Relaxed structures: Fm-3m Al(110) on P-1 Te3SeO8(001)

8 cells of Al(110) on 3 of Te3SeO8(001), with [1-1-1] along [1-10]; the film is strained by +5.0% and −0.5% in the plane and −1.1% along its normal. The learned potential PET-MAD placed the film on the substrate, for up to three pairs of terminations. DFT then relaxed up to 6 Å on each side of the interface, with the rest of the substrate held and the rest of the film rigid, and the same atoms of each slab alone.

The strained slab of Fm-3m Al(110) alone (Al72), relaxed in r2SCAN+rVV10:
72
Lattice="-2.4453 6.4616 0 -12.0144 -6.4616 0 0 0 24" pbc="T T F"
Al -12.111 -4.322 6.461
Al -7.3 -2.707 6.461
Al -9.719 -1.092 6.461
Al -2.489 -1.092 6.461
Al -12.137 0.524 6.46
Al -4.908 0.524 6.46
Al -7.327 2.139 6.46
Al -2.515 3.755 6.461
Al -9.706 -3.514 7.809
Al -12.124 -1.899 7.808
Al -4.895 -1.899 7.808
Al -7.313 -0.284 7.809
Al -9.732 1.332 7.809
Al -2.502 1.332 7.808
Al -4.921 2.947 7.809
Al -2.529 6.178 7.809
Al -12.112 -4.322 9.208
Al -7.301 -2.706 9.208
Al -9.719 -1.091 9.208
Al -2.49 -1.091 9.208
Al -12.138 0.525 9.208
Al -4.908 0.525 9.208
Al -7.327 2.14 9.208
Al -2.516 3.755 9.208
Al -9.707 -3.513 10.586
Al -12.126 -1.898 10.586
Al -4.896 -1.898 10.586
Al -7.315 -0.283 10.586
Al -9.733 1.333 10.586
Al -2.503 1.333 10.586
Al -4.922 2.948 10.586
Al -2.53 6.179 10.586
Al -12.114 -4.32 11.995
Al -7.303 -2.705 11.995
Al -9.722 -1.089 11.995
Al -2.492 -1.089 11.995
Al -12.141 0.526 11.995
Al -4.911 0.526 11.995
Al -7.33 2.141 11.995
Al -2.518 3.757 11.995
Al -9.707 -3.515 13.409
Al -12.126 -1.9 13.409
Al -4.896 -1.9 13.409
Al -7.315 -0.284 13.409
Al -9.734 1.331 13.409
Al -2.504 1.331 13.409
Al -4.923 2.946 13.409
Al -2.53 6.177 13.409
Al -12.112 -4.322 14.759
Al -7.301 -2.707 14.759
Al -9.719 -1.091 14.759
Al -2.489 -1.091 14.759
Al -12.138 0.524 14.759
Al -4.908 0.524 14.759
Al -7.327 2.139 14.759
Al -2.516 3.755 14.759
Al -9.706 -3.516 16.223
Al -12.125 -1.901 16.223
Al -4.895 -1.901 16.223
Al -7.314 -0.285 16.223
Al -9.732 1.33 16.223
Al -2.502 1.33 16.223
Al -4.921 2.945 16.223
Al -2.529 6.176 16.223
Al -12.109 -4.326 17.497
Al -7.298 -2.71 17.497
Al -9.717 -1.095 17.497
Al -2.487 -1.095 17.497
Al -12.136 0.52 17.497
Al -4.906 0.52 17.497
Al -7.325 2.136 17.497
Al -2.514 3.751 17.497
